Relaxed structures from a DFT study of Ga at the Σ9 (221)[1-10] symmetric tilt grain boundary in fcc Ag

They can include metastable forms and reference structures, such as a clean host or a free molecule. Learned potentials proposed many of the starting structures, and made any amorphous part.

A periodic cell (119 Ag and 1 Ga atoms), relaxed in r2SCAN with the first 18 atoms held:
120
Lattice="8.7081 0 0 0 8.7081 0 0 0 27.9773" pbc="T T T"
Ag 1.451 1.013 0.616
Ag 4.354 1.013 0.616
Ag 7.257 1.013 0.616
Ag 0 3.361 1.223
Ag 2.903 3.361 1.223
Ag 5.805 3.361 1.223
Ag 1.451 5.84 1.803
Ag 4.354 5.84 1.803
Ag 7.257 5.84 1.803
Ag 0 1.486 26.174
Ag 2.903 1.486 26.174
Ag 5.805 1.486 26.174
Ag 1.451 7.715 26.754
Ag 4.354 7.715 26.754
Ag 7.257 7.715 26.754
Ag 0 5.367 27.361
Ag 2.903 5.367 27.361
Ag 5.805 5.367 27.361
Ag 2.9 8.203 2.538
Ag 5.803 8.202 2.539
Ag 8.706 8.206 2.541
Ag 1.448 1.928 3.293
Ag 4.35 1.928 3.292
Ag 7.253 1.929 3.294
Ag 2.896 4.385 3.908
Ag 5.798 4.383 3.909
Ag 8.701 4.385 3.91
Ag 1.442 6.791 4.586
Ag 4.345 6.788 4.586
Ag 7.25 6.791 4.587
Ag 2.892 0.482 5.319
Ag 5.796 0.483 5.321
Ag 8.697 0.487 5.326
Ag 1.439 2.929 5.974
Ag 4.341 2.928 5.968
Ag 7.246 2.93 5.975
Ag 2.885 5.357 6.645
Ag 5.795 5.356 6.646
Ag 8.695 5.357 6.648
Ag 4.338 7.745 7.36
Ag 1.435 7.753 7.364
Ag 7.243 7.753 7.366
Ag 2.886 1.473 8.026
Ag 5.788 1.473 8.027
Ag 8.692 1.478 8.046
Ag 1.433 3.918 8.696
Ag 4.338 3.921 8.676
Ag 7.244 3.919 8.698
Ag 2.876 6.313 9.423
Ag 5.797 6.312 9.424
Ag 8.691 6.317 9.423
Ag 1.436 0.023 10.101
Ag 4.338 0.01 10.085
Ag 7.239 0.024 10.103
Ag 2.89 2.467 10.698
Ag 5.78 2.469 10.698
Ag 8.689 2.477 10.738
Ag 1.411 4.902 11.506
Ag 4.333 4.908 11.451
Ag 7.256 4.899 11.507
Ag 2.881 7.27 12.185
Ag 5.789 7.271 12.185
Ag 8.689 7.286 12.188
Ag 4.328 1.029 12.773
Ag 1.417 1.058 12.819
Ag 7.239 1.06 12.82
Ga 8.692 3.33 13.349
Ag 2.891 3.387 13.363
Ag 5.769 3.388 13.362
Ag 1.442 7.703 14.602
Ag 4.344 7.719 14.601
Ag 7.246 7.705 14.602
Ag 8.699 5.309 15.076
Ag 2.904 5.367 15.219
Ag 5.787 5.369 15.22
Ag 1.426 2.856 15.73
Ag 7.252 2.854 15.724
Ag 4.339 2.867 15.78
Ag 2.886 0.516 16.521
Ag 5.798 0.516 16.52
Ag 8.695 0.507 16.524
Ag 1.431 6.776 17.257
Ag 4.346 6.8 17.281
Ag 7.261 6.775 17.258
Ag 8.698 4.333 17.842
Ag 2.89 4.329 17.877
Ag 5.799 4.328 17.876
Ag 1.44 1.94 18.551
Ag 4.345 1.93 18.565
Ag 7.249 1.939 18.55
Ag 2.89 8.242 19.291
Ag 5.802 8.241 19.292
Ag 8.7 8.242 19.29
Ag 1.44 5.797 19.937
Ag 4.346 5.796 19.945
Ag 7.25 5.798 19.938
Ag 2.894 3.374 20.617
Ag 5.796 3.373 20.618
Ag 8.699 3.376 20.607
Ag 1.442 0.983 21.328
Ag 4.347 0.978 21.332
Ag 7.25 0.983 21.329
Ag 2.895 7.261 22.002
Ag 5.8 7.261 22.004
Ag 8.701 7.261 22.003
Ag 1.444 4.82 22.656
Ag 4.348 4.82 22.658
Ag 7.25 4.82 22.656
Ag 2.898 2.421 23.39
Ag 5.8 2.42 23.39
Ag 8.703 2.423 23.388
Ag 1.447 0.017 24.066
Ag 4.351 0.016 24.068
Ag 7.253 0.017 24.066
Ag 2.898 6.271 24.683
Ag 5.802 6.271 24.684
Ag 8.703 6.272 24.684
Ag 1.45 3.844 25.439
Ag 4.353 3.844 25.439
Ag 7.256 3.844 25.439

A periodic cell (119 Ag and 1 Ga atoms), relaxed in r2SCAN with the first 18 atoms held:
120
Lattice="8.7081 0 0 0 8.7081 0 0 0 27.9773" pbc="T T T"
Ag 1.451 1.013 0.616
Ag 4.354 1.013 0.616
Ag 7.257 1.013 0.616
Ag 0 3.361 1.223
Ag 2.903 3.361 1.223
Ag 5.805 3.361 1.223
Ag 1.451 5.84 1.803
Ag 4.354 5.84 1.803
Ag 7.257 5.84 1.803
Ag 0 1.486 26.174
Ag 2.903 1.486 26.174
Ag 5.805 1.486 26.174
Ag 1.451 7.715 26.754
Ag 4.354 7.715 26.754
Ag 7.257 7.715 26.754
Ag 0 5.367 27.361
Ag 2.903 5.367 27.361
Ag 5.805 5.367 27.361
Ag 2.902 8.198 2.535
Ag 5.804 8.197 2.535
Ag 8.706 8.198 2.537
Ag 1.448 1.917 3.289
Ag 4.351 1.916 3.29
Ag 7.253 1.916 3.291
Ag 2.897 4.37 3.905
Ag 5.798 4.368 3.905
Ag 8.702 4.369 3.905
Ag 1.444 6.77 4.58
Ag 4.347 6.77 4.581
Ag 7.25 6.771 4.584
Ag 2.893 0.46 5.313
Ag 5.795 0.459 5.313
Ag 8.7 0.461 5.316
Ag 1.442 2.904 5.963
Ag 4.344 2.902 5.965
Ag 7.246 2.902 5.966
Ag 2.891 5.324 6.643
Ag 5.793 5.323 6.642
Ag 8.697 5.323 6.644
Ag 1.439 7.711 7.354
Ag 4.343 7.711 7.351
Ag 7.242 7.711 7.351
Ag 2.89 1.436 8.016
Ag 5.793 1.439 8.017
Ag 8.696 1.436 8.018
Ag 1.438 3.876 8.684
Ag 4.338 3.877 8.682
Ag 7.246 3.874 8.682
Ag 2.891 6.265 9.421
Ag 5.793 6.255 9.426
Ag 8.695 6.265 9.424
Ag 1.44 8.673 10.079
Ag 4.351 8.665 10.067
Ag 7.237 8.666 10.066
Ag 2.887 2.418 10.693
Ag 5.789 2.43 10.693
Ag 8.693 2.416 10.694
Ag 4.329 4.837 11.486
Ag 7.252 4.836 11.488
Ag 1.437 4.854 11.484
Ag 2.894 7.208 12.201
Ag 5.792 7.193 12.204
Ag 8.69 7.208 12.202
Ga 1.432 0.993 12.642
Ag 4.331 0.975 12.726
Ag 7.237 0.973 12.724
Ag 0.007 3.251 13.397
Ag 2.867 3.259 13.398
Ag 5.79 3.309 13.39
Ag 1.442 7.892 14.546
Ag 4.355 7.757 14.622
Ag 7.237 7.754 14.623
Ag 0.01 5.418 15.107
Ag 2.877 5.419 15.114
Ag 5.797 5.389 15.173
Ag 4.34 2.946 15.816
Ag 7.247 2.949 15.817
Ag 1.439 2.956 15.841
Ag 2.898 0.577 16.538
Ag 5.796 0.577 16.533
Ag 8.693 0.576 16.54
Ag 1.444 6.848 17.21
Ag 4.345 6.832 17.263
Ag 7.251 6.83 17.262
Ag 2.895 4.41 17.876
Ag 5.797 4.396 17.895
Ag 8.698 4.41 17.877
Ag 1.444 1.991 18.582
Ag 4.346 1.988 18.58
Ag 7.251 1.988 18.581
Ag 2.893 8.281 19.287
Ag 5.8 8.284 19.292
Ag 8.703 8.28 19.288
Ag 1.444 5.85 19.93
Ag 4.347 5.846 19.95
Ag 7.249 5.845 19.951
Ag 2.896 3.421 20.624
Ag 5.799 3.415 20.63
Ag 8.702 3.421 20.625
Ag 1.445 1.014 21.334
Ag 4.348 1.013 21.334
Ag 7.253 1.013 21.335
Ag 2.895 7.292 22.005
Ag 5.801 7.293 22.007
Ag 8.703 7.29 22.005
Ag 4.35 4.848 22.664
Ag 7.251 4.849 22.665
Ag 1.447 4.851 22.658
Ag 2.898 2.444 23.392
Ag 5.802 2.442 23.394
Ag 8.705 2.444 23.393
Ag 1.447 0.035 24.07
Ag 4.35 0.034 24.069
Ag 7.253 0.034 24.069
Ag 2.898 6.285 24.686
Ag 5.801 6.286 24.687
Ag 8.703 6.284 24.686
Ag 1.45 3.851 25.44
Ag 4.354 3.85 25.441
Ag 7.256 3.851 25.442

A periodic cell (119 Ag and 1 Ga atoms), relaxed in r2SCAN with the first 18 atoms held:
120
Lattice="8.7081 0 0 0 8.7081 0 0 0 27.9773" pbc="T T T"
Ag 1.451 1.013 0.616
Ag 4.354 1.013 0.616
Ag 7.257 1.013 0.616
Ag 0 3.361 1.223
Ag 2.903 3.361 1.223
Ag 5.805 3.361 1.223
Ag 1.451 5.84 1.803
Ag 4.354 5.84 1.803
Ag 7.257 5.84 1.803
Ag 0 1.486 26.174
Ag 2.903 1.486 26.174
Ag 5.805 1.486 26.174
Ag 1.451 7.715 26.754
Ag 4.354 7.715 26.754
Ag 7.257 7.715 26.754
Ag 0 5.367 27.361
Ag 2.903 5.367 27.361
Ag 5.805 5.367 27.361
Ag 2.899 8.202 2.534
Ag 5.802 8.2 2.534
Ag 8.705 8.201 2.534
Ag 1.445 1.921 3.29
Ag 4.348 1.921 3.29
Ag 7.252 1.921 3.291
Ag 2.893 4.377 3.905
Ag 5.796 4.377 3.904
Ag 8.7 4.378 3.907
Ag 1.442 6.785 4.58
Ag 4.343 6.785 4.578
Ag 7.247 6.784 4.579
Ag 2.889 0.473 5.316
Ag 5.792 0.472 5.314
Ag 8.697 0.473 5.317
Ag 1.437 2.918 5.968
Ag 4.341 2.915 5.963
Ag 7.241 2.916 5.963
Ag 2.888 5.347 6.636
Ag 8.695 5.348 6.638
Ag 5.791 5.352 6.63
Ag 1.436 7.739 7.358
Ag 4.335 7.739 7.357
Ag 7.245 7.738 7.357
Ag 5.79 1.449 8.027
Ag 2.887 1.461 8.023
Ag 8.691 1.459 8.024
Ag 1.439 3.908 8.683
Ag 4.348 3.9 8.664
Ag 7.236 3.9 8.664
Ag 2.878 6.298 9.416
Ag 5.789 6.308 9.403
Ag 8.701 6.297 9.416
Ag 1.436 0.011 10.094
Ag 4.33 8.703 10.097
Ag 7.248 8.703 10.097
Ag 5.79 2.445 10.697
Ag 2.884 2.462 10.697
Ag 8.695 2.461 10.696
Ga 1.436 4.898 11.429
Ag 4.337 4.885 11.432
Ag 7.239 4.884 11.43
Ag -0.001 7.197 12.203
Ag 2.875 7.201 12.205
Ag 5.792 7.25 12.189
Ag 1.429 1.018 12.781
Ag 4.318 1.029 12.771
Ag 7.251 1.028 12.773
Ag 0.002 3.421 13.336
Ag 2.862 3.425 13.336
Ag 5.787 3.372 13.357
Ag 1.444 7.73 14.622
Ag 4.347 7.728 14.604
Ag 7.252 7.728 14.605
Ag 2.899 5.38 15.231
Ag 5.799 5.376 15.202
Ag 8.699 5.378 15.233
Ag 1.439 2.89 15.772
Ag 4.335 2.891 15.762
Ag 7.25 2.888 15.76
Ag 2.895 0.538 16.527
Ag 5.796 0.542 16.517
Ag 8.697 0.537 16.53
Ag 1.446 6.814 17.291
Ag 4.353 6.816 17.28
Ag 7.248 6.816 17.28
Ag 2.895 4.353 17.891
Ag 5.798 4.354 17.878
Ag 8.699 4.35 17.893
Ag 1.444 1.952 18.569
Ag 4.348 1.954 18.564
Ag 7.248 1.955 18.565
Ag 2.899 8.262 19.304
Ag 5.801 8.264 19.3
Ag 8.701 8.261 19.305
Ag 1.445 5.814 19.958
Ag 4.35 5.816 19.951
Ag 7.25 5.816 19.951
Ag 2.897 3.388 20.624
Ag 5.8 3.39 20.62
Ag 8.702 3.388 20.625
Ag 1.447 0.993 21.341
Ag 4.35 0.995 21.338
Ag 7.252 0.995 21.339
Ag 2.899 7.273 22.011
Ag 5.801 7.274 22.01
Ag 8.703 7.273 22.013
Ag 1.446 4.829 22.667
Ag 4.35 4.83 22.662
Ag 7.251 4.83 22.663
Ag 2.899 2.43 23.396
Ag 5.802 2.43 23.395
Ag 8.704 2.429 23.396
Ag 1.448 0.023 24.072
Ag 4.351 0.024 24.071
Ag 7.254 0.025 24.071
Ag 2.899 6.276 24.687
Ag 5.802 6.276 24.686
Ag 8.703 6.276 24.687
Ag 1.451 3.846 25.445
Ag 4.354 3.846 25.443
Ag 7.255 3.846 25.444

A periodic cell (119 Ag and 1 Ga atoms), relaxed in r2SCAN with the first 18 atoms held:
120
Lattice="8.7081 0 0 0 8.7081 0 0 0 27.9773" pbc="T T T"
Ag 1.451 1.013 0.616
Ag 4.354 1.013 0.616
Ag 7.257 1.013 0.616
Ag 0 3.361 1.223
Ag 2.903 3.361 1.223
Ag 5.805 3.361 1.223
Ag 1.451 5.84 1.803
Ag 4.354 5.84 1.803
Ag 7.257 5.84 1.803
Ag 0 1.486 26.174
Ag 2.903 1.486 26.174
Ag 5.805 1.486 26.174
Ag 1.451 7.715 26.754
Ag 4.354 7.715 26.754
Ag 7.257 7.715 26.754
Ag 0 5.367 27.361
Ag 2.903 5.367 27.361
Ag 5.805 5.367 27.361
Ag 2.9 8.205 2.535
Ag 5.803 8.204 2.536
Ag 8.704 8.205 2.537
Ag 1.445 1.931 3.29
Ag 4.347 1.928 3.29
Ag 7.251 1.931 3.291
Ag 2.893 4.386 3.905
Ag 5.797 4.387 3.907
Ag 8.699 4.389 3.909
Ag 1.441 6.795 4.583
Ag 4.343 6.795 4.58
Ag 7.247 6.795 4.585
Ag 2.888 0.49 5.313
Ag 5.795 0.489 5.314
Ag 8.696 0.491 5.315
Ag 1.437 2.937 5.968
Ag 4.338 2.931 5.965
Ag 7.242 2.936 5.97
Ag 2.888 5.362 6.638
Ag 5.788 5.363 6.639
Ag 8.693 5.365 6.65
Ag 4.337 7.765 7.346
Ag 1.434 7.761 7.357
Ag 7.242 7.761 7.358
Ag 2.882 1.484 8.024
Ag 5.791 1.483 8.025
Ag 8.691 1.489 8.024
Ag 1.434 3.932 8.688
Ag 4.338 3.917 8.678
Ag 7.241 3.931 8.691
Ag 2.893 6.321 9.4
Ag 5.783 6.323 9.401
Ag 8.693 6.334 9.432
Ag 1.426 0.032 10.086
Ag 4.337 0.033 10.075
Ag 7.248 0.03 10.087
Ag 2.876 2.484 10.706
Ag 5.79 2.484 10.705
Ag 8.688 2.491 10.71
Ag 1.418 4.944 11.496
Ag 4.337 4.905 11.459
Ag 7.255 4.942 11.497
Ag 2.884 7.278 12.155
Ag 5.792 7.278 12.155
Ga 8.693 7.28 12.181
Ag 1.427 1.016 12.774
Ag 4.33 1.024 12.776
Ag 7.232 1.017 12.775
Ag 2.883 3.37 13.368
Ag 5.787 3.37 13.367
Ag 8.69 3.356 13.382
Ag 1.425 7.649 14.552
Ag 4.345 7.676 14.579
Ag 7.266 7.65 14.55
Ag 2.897 5.341 15.234
Ag 5.794 5.341 15.233
Ag 8.699 5.319 15.26
Ag 1.441 2.851 15.79
Ag 4.341 2.852 15.782
Ag 7.239 2.851 15.789
Ag 2.887 0.485 16.491
Ag 5.801 0.485 16.491
Ag 8.698 0.488 16.494
Ag 1.444 6.788 17.271
Ag 4.348 6.787 17.276
Ag 7.249 6.788 17.272
Ag 2.893 4.325 17.896
Ag 5.795 4.324 17.897
Ag 8.698 4.32 17.909
Ag 1.444 1.913 18.558
Ag 4.347 1.913 18.552
Ag 7.247 1.913 18.558
Ag 2.896 8.233 19.295
Ag 5.798 8.233 19.296
Ag 8.7 8.232 19.295
Ag 1.443 5.794 19.951
Ag 4.347 5.793 19.952
Ag 7.248 5.794 19.952
Ag 2.896 3.364 20.618
Ag 5.798 3.363 20.619
Ag 8.701 3.362 20.625
Ag 1.445 0.971 21.336
Ag 4.349 0.973 21.334
Ag 7.25 0.971 21.336
Ag 2.897 7.256 22.008
Ag 5.799 7.255 22.008
Ag 8.701 7.255 22.01
Ag 1.445 4.813 22.661
Ag 4.348 4.814 22.66
Ag 7.25 4.814 22.661
Ag 2.899 2.417 23.392
Ag 5.801 2.417 23.393
Ag 8.704 2.417 23.394
Ag 1.447 0.013 24.071
Ag 4.351 0.013 24.07
Ag 7.253 0.014 24.071
Ag 2.898 6.268 24.685
Ag 5.8 6.268 24.685
Ag 8.703 6.268 24.686
Ag 1.45 3.842 25.442
Ag 4.353 3.843 25.439
Ag 7.255 3.842 25.44

A periodic cell (120 Ag and 1 Ga atoms), relaxed in r2SCAN with the first 18 atoms held:
121
Lattice="8.7081 0 0 0 8.7081 0 0 0 27.9773" pbc="T T T"
Ag 1.451 1.013 0.616
Ag 4.354 1.013 0.616
Ag 7.257 1.013 0.616
Ag 0 3.361 1.223
Ag 2.903 3.361 1.223
Ag 5.805 3.361 1.223
Ag 1.451 5.84 1.803
Ag 4.354 5.84 1.803
Ag 7.257 5.84 1.803
Ag 0 1.486 26.174
Ag 2.903 1.486 26.174
Ag 5.805 1.486 26.174
Ag 1.451 7.715 26.754
Ag 4.354 7.715 26.754
Ag 7.257 7.715 26.754
Ag 0 5.367 27.361
Ag 2.903 5.367 27.361
Ag 5.805 5.367 27.361
Ag 2.902 8.197 2.512
Ag 5.802 8.201 2.519
Ag 8.702 8.197 2.513
Ag 1.447 1.915 3.259
Ag 4.349 1.925 3.274
Ag 7.251 1.926 3.276
Ag 2.899 4.377 3.879
Ag 5.798 4.38 3.897
Ag 8.697 4.378 3.882
Ag 1.443 6.785 4.544
Ag 4.352 6.787 4.557
Ag 7.241 6.787 4.559
Ag 2.897 0.473 5.27
Ag 5.793 0.488 5.287
Ag 8.693 0.472 5.271
Ag 1.439 2.903 5.893
Ag 4.342 2.921 5.944
Ag 7.244 2.922 5.947
Ag 2.896 5.347 6.581
Ag 5.791 5.345 6.626
Ag 8.688 5.349 6.583
Ag 1.438 7.745 7.28
Ag 4.352 7.752 7.306
Ag 7.229 7.751 7.308
Ag 2.896 1.448 7.967
Ag 8.684 1.447 7.969
Ag 5.789 1.476 8.006
Ag 1.438 3.85 8.532
Ag 4.332 3.904 8.656
Ag 7.248 3.905 8.657
Ag 2.905 6.328 9.305
Ag 8.674 6.329 9.306
Ag 5.79 6.31 9.385
Ag 1.436 0.007 10
Ag 4.354 0.015 10.045
Ag 7.225 0.013 10.046
Ag 2.908 2.409 10.659
Ag 8.666 2.409 10.661
Ag 5.788 2.474 10.699
Ag 1.432 4.767 11.099
Ag 4.332 4.903 11.417
Ag 7.242 4.902 11.417
Ag 2.916 7.33 12.08
Ag 8.663 7.323 12.081
Ag 5.789 7.269 12.171
Ag 1.428 1.05 12.728
Ag 4.337 1.027 12.781
Ag 7.227 1.028 12.784
Ag 2.921 3.376 13.371
Ag 5.787 3.392 13.373
Ag 8.654 3.378 13.371
Ga 1.443 5.604 13.42
Ag 4.338 7.691 14.608
Ag 7.259 7.692 14.607
Ag 1.446 7.845 14.683
Ag 5.798 5.356 15.268
Ag 2.977 5.315 15.433
Ag 8.618 5.317 15.435
Ag 1.438 2.834 15.817
Ag 4.357 2.838 15.812
Ag 7.231 2.836 15.81
Ag 5.797 0.49 16.549
Ag 2.912 0.517 16.597
Ag 8.682 0.516 16.597
Ag 4.361 6.814 17.349
Ag 1.445 6.804 17.357
Ag 7.238 6.815 17.352
Ag 5.799 4.336 17.923
Ag 2.895 4.31 18
Ag 8.7 4.308 18.001
Ag 1.444 1.921 18.627
Ag 4.358 1.93 18.612
Ag 7.24 1.928 18.613
Ag 2.9 8.245 19.359
Ag 8.698 8.245 19.361
Ag 5.8 8.251 19.357
Ag 1.443 5.8 20.015
Ag 4.352 5.798 20.002
Ag 7.245 5.798 20.003
Ag 2.896 3.364 20.683
Ag 5.8 3.376 20.658
Ag 8.699 3.364 20.687
Ag 1.446 0.975 21.384
Ag 4.349 0.984 21.378
Ag 7.249 0.984 21.38
Ag 2.899 7.258 22.046
Ag 5.799 7.262 22.044
Ag 8.699 7.258 22.049
Ag 1.444 4.817 22.703
Ag 4.349 4.818 22.696
Ag 7.249 4.817 22.697
Ag 2.897 2.421 23.428
Ag 5.801 2.425 23.42
Ag 8.703 2.42 23.429
Ag 1.447 0.013 24.092
Ag 4.351 0.016 24.09
Ag 7.253 0.016 24.091
Ag 2.898 6.27 24.705
Ag 5.8 6.269 24.702
Ag 8.702 6.269 24.706
Ag 1.45 3.841 25.467
Ag 4.353 3.841 25.463
Ag 7.255 3.84 25.465

A periodic cell (119 Ag and 1 Ga atoms), relaxed in r2SCAN with the first 18 atoms held:
120
Lattice="8.7081 0 0 0 8.7081 0 0 0 27.9773" pbc="T T T"
Ag 1.451 1.013 0.616
Ag 4.354 1.013 0.616
Ag 7.257 1.013 0.616
Ag 0 3.361 1.223
Ag 2.903 3.361 1.223
Ag 5.805 3.361 1.223
Ag 1.451 5.84 1.803
Ag 4.354 5.84 1.803
Ag 7.257 5.84 1.803
Ag 0 1.486 26.174
Ag 2.903 1.486 26.174
Ag 5.805 1.486 26.174
Ag 1.451 7.715 26.754
Ag 4.354 7.715 26.754
Ag 7.257 7.715 26.754
Ag 0 5.367 27.361
Ag 2.903 5.367 27.361
Ag 5.805 5.367 27.361
Ag 2.899 8.202 2.535
Ag 5.802 8.203 2.534
Ag 8.705 8.203 2.537
Ag 1.446 1.925 3.289
Ag 4.347 1.923 3.29
Ag 7.252 1.923 3.29
Ag 2.894 4.377 3.908
Ag 5.796 4.376 3.906
Ag 8.7 4.377 3.909
Ag 1.442 6.784 4.581
Ag 4.346 6.783 4.577
Ag 7.245 6.784 4.577
Ag 2.891 0.476 5.315
Ag 5.794 0.481 5.31
Ag 8.699 0.477 5.316
Ag 1.439 2.917 5.969
Ag 4.34 2.918 5.97
Ag 7.246 2.916 5.971
Ag 5.793 5.339 6.639
Ag 8.695 5.35 6.638
Ag 2.891 5.351 6.637
Ag 4.35 7.737 7.345
Ag 7.236 7.738 7.346
Ag 1.439 7.742 7.361
Ag 2.885 1.456 8.027
Ag 5.791 1.46 8.026
Ag 8.698 1.455 8.027
Ag 1.439 3.919 8.674
Ag 4.335 3.908 8.68
Ag 7.248 3.906 8.68
Ag 2.883 6.322 9.422
Ag 5.795 6.299 9.415
Ag 8.705 6.321 9.422
Ga 1.442 0.001 10.056
Ag 4.335 8.704 10.087
Ag 7.253 8.705 10.086
Ag 2.889 2.436 10.692
Ag 5.791 2.448 10.699
Ag 8.694 2.434 10.691
Ag 1.438 4.857 11.464
Ag 4.335 4.87 11.454
Ag 7.251 4.869 11.455
Ag 2.891 7.234 12.184
Ag 5.794 7.228 12.188
Ag 8.697 7.229 12.186
Ag 1.432 0.98 12.695
Ag 4.344 1.009 12.776
Ag 7.228 1.008 12.777
Ag 2.88 3.336 13.377
Ag 8.697 3.334 13.377
Ag 5.789 3.364 13.372
Ag 1.446 7.729 14.599
Ag 4.348 7.71 14.602
Ag 7.253 7.709 14.603
Ag 0 5.367 15.196
Ag 2.897 5.369 15.197
Ag 5.804 5.369 15.211
Ag 1.441 2.892 15.799
Ag 4.346 2.889 15.792
Ag 7.246 2.89 15.792
Ag 2.897 0.53 16.52
Ag 5.799 0.528 16.518
Ag 8.7 0.529 16.522
Ag 1.447 6.808 17.271
Ag 4.35 6.807 17.275
Ag 7.255 6.807 17.277
Ag 2.897 4.356 17.889
Ag 5.8 4.355 17.893
Ag 8.701 4.356 17.89
Ag 1.446 1.948 18.571
Ag 4.35 1.947 18.568
Ag 7.252 1.948 18.568
Ag 2.899 8.256 19.298
Ag 5.803 8.256 19.297
Ag 8.705 8.255 19.298
Ag 1.448 5.813 19.951
Ag 4.351 5.814 19.953
Ag 7.253 5.814 19.953
Ag 2.899 3.387 20.623
Ag 5.803 3.387 20.625
Ag 8.704 3.387 20.625
Ag 1.448 0.991 21.34
Ag 4.351 0.991 21.338
Ag 7.254 0.991 21.338
Ag 2.898 7.271 22.01
Ag 5.801 7.271 22.009
Ag 8.704 7.271 22.009
Ag 1.447 4.828 22.664
Ag 4.35 4.829 22.664
Ag 7.253 4.829 22.663
Ag 2.9 2.429 23.394
Ag 5.803 2.428 23.395
Ag 8.705 2.429 23.394
Ag 1.449 0.022 24.072
Ag 4.351 0.022 24.071
Ag 7.254 0.023 24.071
Ag 2.899 6.275 24.687
Ag 5.801 6.276 24.686
Ag 8.704 6.275 24.686
Ag 1.451 3.846 25.443
Ag 4.354 3.845 25.443
Ag 7.256 3.845 25.442

A periodic cell (119 Ag and 1 Ga atoms), relaxed in r2SCAN with the first 18 atoms held:
120
Lattice="8.7081 0 0 0 8.7081 0 0 0 27.9773" pbc="T T T"
Ag 1.451 1.013 0.616
Ag 4.354 1.013 0.616
Ag 7.257 1.013 0.616
Ag 0 3.361 1.223
Ag 2.903 3.361 1.223
Ag 5.805 3.361 1.223
Ag 1.451 5.84 1.803
Ag 4.354 5.84 1.803
Ag 7.257 5.84 1.803
Ag 0 1.486 26.174
Ag 2.903 1.486 26.174
Ag 5.805 1.486 26.174
Ag 1.451 7.715 26.754
Ag 4.354 7.715 26.754
Ag 7.257 7.715 26.754
Ag 0 5.367 27.361
Ag 2.903 5.367 27.361
Ag 5.805 5.367 27.361
Ag 2.9 8.198 2.534
Ag 5.804 8.199 2.536
Ag 8.705 8.201 2.54
Ag 1.446 1.922 3.291
Ag 4.349 1.922 3.288
Ag 7.253 1.922 3.292
Ag 2.894 4.376 3.906
Ag 5.801 4.375 3.906
Ag 8.702 4.376 3.906
Ag 1.443 6.78 4.584
Ag 4.346 6.774 4.581
Ag 7.25 6.78 4.585
Ag 2.895 0.47 5.308
Ag 5.794 0.471 5.308
Ag 8.699 0.477 5.325
Ag 1.439 2.912 5.973
Ag 4.343 2.917 5.96
Ag 7.249 2.912 5.973
Ag 2.887 5.335 6.644
Ag 5.799 5.334 6.645
Ag 8.697 5.337 6.643
Ag 1.44 7.738 7.349
Ag 4.342 7.724 7.347
Ag 7.245 7.738 7.351
Ag 2.9 1.447 8.012
Ag 5.785 1.448 8.013
Ag 8.696 1.46 8.059
Ag 1.429 3.885 8.693
Ag 4.341 3.89 8.678
Ag 7.253 3.882 8.694
Ag 2.885 6.292 9.407
Ag 5.795 6.292 9.407
Ag 8.694 6.307 9.404
Ag 1.438 8.703 10.087
Ag 4.343 8.692 10.081
Ag 7.247 8.702 10.089
Ag 2.879 2.438 10.697
Ag 5.797 2.438 10.695
Ga 8.7 2.436 10.701
Ag 1.437 4.86 11.442
Ag 4.338 4.867 11.446
Ag 7.241 4.857 11.44
Ag 2.888 7.223 12.188
Ag 5.794 7.222 12.187
Ag 8.694 7.204 12.201
Ag 1.425 1.003 12.744
Ag 7.239 1.002 12.746
Ag 4.332 1.001 12.753
Ag 8.689 3.339 13.334
Ag 2.892 3.351 13.375
Ag 5.778 3.351 13.376
Ag 1.445 7.725 14.601
Ag 4.348 7.717 14.601
Ag 7.248 7.724 14.602
Ag 2.896 5.37 15.203
Ag 5.801 5.369 15.205
Ag 8.702 5.362 15.175
Ag 1.434 2.885 15.776
Ag 4.341 2.889 15.796
Ag 7.248 2.886 15.776
Ag 2.894 0.531 16.519
Ag 5.795 0.529 16.521
Ag 8.698 0.53 16.518
Ag 1.442 6.804 17.268
Ag 4.348 6.806 17.274
Ag 7.253 6.804 17.269
Ag 2.893 4.352 17.886
Ag 5.798 4.351 17.888
Ag 8.699 4.353 17.877
Ag 1.443 1.948 18.563
Ag 4.347 1.946 18.569
Ag 7.249 1.948 18.564
Ag 2.897 8.254 19.294
Ag 5.8 8.253 19.296
Ag 8.702 8.255 19.294
Ag 1.444 5.811 19.947
Ag 7.251 5.812 19.948
Ag 4.349 5.812 19.951
Ag 2.896 3.385 20.622
Ag 5.8 3.385 20.623
Ag 8.702 3.386 20.619
Ag 1.446 0.989 21.335
Ag 4.349 0.988 21.336
Ag 7.251 0.989 21.335
Ag 2.897 7.269 22.007
Ag 5.8 7.269 22.008
Ag 8.703 7.27 22.006
Ag 1.446 4.827 22.661
Ag 4.349 4.827 22.662
Ag 7.252 4.827 22.661
Ag 2.899 2.427 23.393
Ag 5.801 2.427 23.393
Ag 8.704 2.428 23.392
Ag 1.447 0.021 24.07
Ag 4.35 0.021 24.07
Ag 7.253 0.022 24.07
Ag 2.899 6.275 24.686
Ag 5.801 6.275 24.685
Ag 8.704 6.275 24.685
Ag 1.451 3.846 25.442
Ag 4.354 3.845 25.443
Ag 7.256 3.846 25.441
